Relaxed structures: P42/mnm CoF2(101) on P63/mmc WS2(0001)

2 cells of CoF2(101) on 6 of WS2(0001), with [10-1] along [1-100]; the film is strained by +2.6% and −2.3% in the plane and −0.2% along its normal. The learned potential PET-MAD placed the film on the substrate, for up to three pairs of terminations. DFT then relaxed up to 6 Å on each side of the interface, with the rest of the substrate held and the rest of the film rigid, and the same atoms of each slab alone.

The interface (28 Co, 56 F, 48 S and 24 W atoms), relaxed in r2SCAN+rVV10:
156
Lattice="0 5.4861 0 -9.5022 0 0 0 0 56" pbc="T T F"
S -7.917 0.913 7.347
S -4.75 0.913 7.347
S -1.582 0.913 7.347
S -9.501 3.656 7.347
S -6.334 3.656 7.347
S -3.166 3.656 7.347
W -6.335 1.827 8.909
W -3.168 1.827 8.909
W -0.001 1.827 8.909
W -7.919 4.57 8.909
W -4.752 4.57 8.909
W -1.584 4.57 8.909
S -7.918 0.914 10.471
S -4.751 0.914 10.471
S -1.584 0.914 10.471
S -6.335 3.657 10.471
S -3.167 3.657 10.471
S 0 3.657 10.471
S -6.335 1.829 13.524
S -3.167 1.829 13.524
S 0 1.829 13.524
S -7.918 4.572 13.524
S -4.751 4.572 13.524
S -1.584 4.572 13.524
W -7.918 0.914 15.085
W -4.751 0.914 15.085
W -1.584 0.914 15.085
W -6.335 3.657 15.085
W -3.167 3.657 15.085
W 0 3.657 15.085
S -6.335 1.829 16.647
S -3.167 1.829 16.647
S 0 1.829 16.647
S -7.918 4.572 16.647
S -4.751 4.572 16.647
S -1.584 4.572 16.647
S -7.918 0.914 19.733
S -4.751 0.914 19.733
S -1.584 0.914 19.733
S -6.335 3.657 19.733
S -3.167 3.657 19.733
S 0 3.657 19.733
W -6.335 1.829 21.295
W -3.167 1.829 21.295
W 0 1.829 21.295
W -7.918 4.572 21.295
W -4.751 4.572 21.295
W -1.584 4.572 21.295
S -7.918 0.914 22.857
S -4.751 0.914 22.857
S -1.584 0.914 22.857
S -6.335 3.657 22.857
S -3.167 3.657 22.857
S 0 3.657 22.857
S -7.916 2.727 25.912
S -4.737 2.733 25.911
S -1.576 2.74 25.931
S -6.324 5.471 25.905
S -3.154 5.477 25.927
S 0.001 5.481 25.921
W -9.492 1.822 27.488
W -6.327 1.813 27.466
W -3.161 1.819 27.483
W -7.908 4.557 27.466
W -4.745 4.561 27.477
W -1.575 4.566 27.495
S -7.894 2.732 29.046
S -4.75 2.73 29.019
S -9.473 5.478 29.028
S -6.337 5.47 29.032
S -1.584 2.737 29.056
S -3.169 5.479 29.062
F -0.625 1.206 31.585
F -5.343 1.257 31.552
F 0.001 3.942 31.552
F -4.815 4.01 31.581
Co -3.944 0.101 32.239
Co -1.425 2.828 32.236
Co -8.726 0.064 32.271
Co -6.184 2.825 32.272
F -7.748 1.758 32.938
F -2.994 1.785 32.935
F -2.381 4.521 32.922
F -7.157 4.507 32.952
F -9.495 0.241 34.143
F -4.743 0.247 34.12
F -5.393 2.99 34.137
F -0.644 2.987 34.123
Co -8.62 1.929 34.831
Co -3.868 1.924 34.83
Co -6.268 4.674 34.833
Co -1.522 4.666 34.83
F -7.144 0.843 35.609
F -2.397 0.837 35.609
F -7.743 3.585 35.609
F -2.994 3.58 35.607
F -4.779 2.061 36.675
F -0.027 2.061 36.675
F -5.362 4.804 36.677
F -0.611 4.804 36.677
Co -6.259 0.965 37.457
Co -1.507 0.965 37.457
Co -8.633 3.707 37.454
Co -3.882 3.707 37.454
F -7.156 2.611 38.236
F -2.405 2.611 38.236
F -7.734 5.351 38.236
F -2.983 5.351 38.236
F -5.362 1.075 39.293
F -0.611 1.075 39.293
F -4.779 3.818 39.291
F -0.027 3.818 39.291
Co -6.259 2.722 40.073
Co -1.507 2.722 40.073
Co -8.633 5.464 40.07
Co -3.882 5.464 40.07
F -7.734 1.622 40.852
F -2.983 1.622 40.852
F -7.156 4.368 40.852
F -2.405 4.368 40.852
F -4.779 0.088 41.906
F -0.027 0.088 41.906
F -5.362 2.831 41.909
F -0.611 2.831 41.909
Co -8.633 1.735 42.686
Co -3.882 1.735 42.686
Co -6.259 4.479 42.689
Co -1.507 4.479 42.689
F -7.156 0.638 43.468
F -2.405 0.638 43.468
F -7.734 3.379 43.468
F -2.983 3.379 43.468
F -4.764 1.795 44.531
F -0.013 1.795 44.531
F -5.374 4.541 44.532
F -0.623 4.541 44.532
Co -6.227 0.699 45.314
Co -1.476 0.699 45.314
Co -8.665 3.441 45.312
Co -3.914 3.441 45.312
F -7.135 2.36 45.994
F -2.384 2.36 45.994
F -7.756 5.104 45.995
F -3.005 5.104 45.995
F -5.36 0.816 47.202
F -0.609 0.816 47.202
F -4.782 3.562 47.201
F -0.031 3.562 47.201
Co -6.393 2.484 47.859
Co -1.642 2.484 47.859
Co -8.499 5.226 47.859
Co -3.748 5.226 47.859
F -7.736 1.313 48.638
F -2.985 1.313 48.638
F -7.156 4.053 48.64
F -2.405 4.053 48.64

The strained slab of P42/mnm CoF2(101) alone (28 Co and 56 F atoms), relaxed in r2SCAN+rVV10:
84
Lattice="0 5.4861 0 -9.5022 0 0 0 0 30.24" pbc="T T F"
F -5.324 1.271 6.546
F -0.574 1.271 6.547
F -4.812 4.015 6.546
F -0.062 4.014 6.545
Co -8.743 0.085 7.31
Co -3.992 0.086 7.311
Co -6.144 2.828 7.31
Co -1.393 2.829 7.31
F -7.73 1.766 7.988
F -2.978 1.766 7.988
F -7.159 4.51 7.988
F -2.406 4.51 7.988
F -4.761 0.241 9.179
F -0.009 0.24 9.179
F -5.376 2.985 9.178
F -0.625 2.986 9.179
Co -8.611 1.904 9.879
Co -3.859 1.904 9.879
Co -6.278 4.647 9.88
Co -1.527 4.648 9.88
F -7.145 0.808 10.659
F -2.394 0.807 10.66
F -7.745 3.551 10.658
F -2.994 3.551 10.658
F -4.779 1.972 11.723
F -0.028 1.972 11.723
F -5.362 4.715 11.726
F -0.611 4.715 11.726
Co -6.259 0.876 12.506
Co -1.508 0.876 12.506
Co -8.633 3.618 12.503
Co -3.882 3.618 12.503
F -7.156 2.522 13.285
F -2.405 2.522 13.285
F -7.734 5.262 13.285
F -2.983 5.262 13.285
F -5.362 0.985 14.342
F -0.611 0.985 14.342
F -4.779 3.728 14.339
F -0.028 3.728 14.339
Co -6.259 2.633 15.122
Co -1.508 2.633 15.122
Co -8.633 5.375 15.119
Co -3.882 5.375 15.119
F -7.734 1.533 15.901
F -2.983 1.533 15.901
F -7.156 4.279 15.901
F -2.405 4.279 15.901
F -5.362 2.742 16.958
F -0.611 2.742 16.958
F -4.779 5.485 16.955
F -0.028 5.485 16.955
Co -8.633 1.646 17.734
Co -3.882 1.646 17.734
Co -6.259 4.39 17.737
Co -1.508 4.39 17.737
F -7.156 0.549 18.517
F -2.405 0.549 18.517
F -7.734 3.29 18.517
F -2.983 3.29 18.517
F -4.764 1.706 19.58
F -0.013 1.706 19.58
F -5.375 4.452 19.581
F -0.623 4.452 19.581
Co -6.227 0.61 20.363
Co -1.476 0.61 20.363
Co -8.666 3.352 20.361
Co -3.915 3.352 20.361
F -7.136 2.271 21.043
F -2.385 2.271 21.043
F -7.757 5.015 21.044
F -3.006 5.015 21.044
F -4.782 3.473 22.25
F -0.031 3.473 22.25
F -5.361 0.727 22.251
F -0.61 0.727 22.251
Co -6.393 2.395 22.908
Co -1.642 2.395 22.908
Co -8.499 5.136 22.908
Co -3.748 5.136 22.908
F -7.737 1.224 23.687
F -2.985 1.224 23.687
F -7.156 3.964 23.689
F -2.405 3.964 23.689
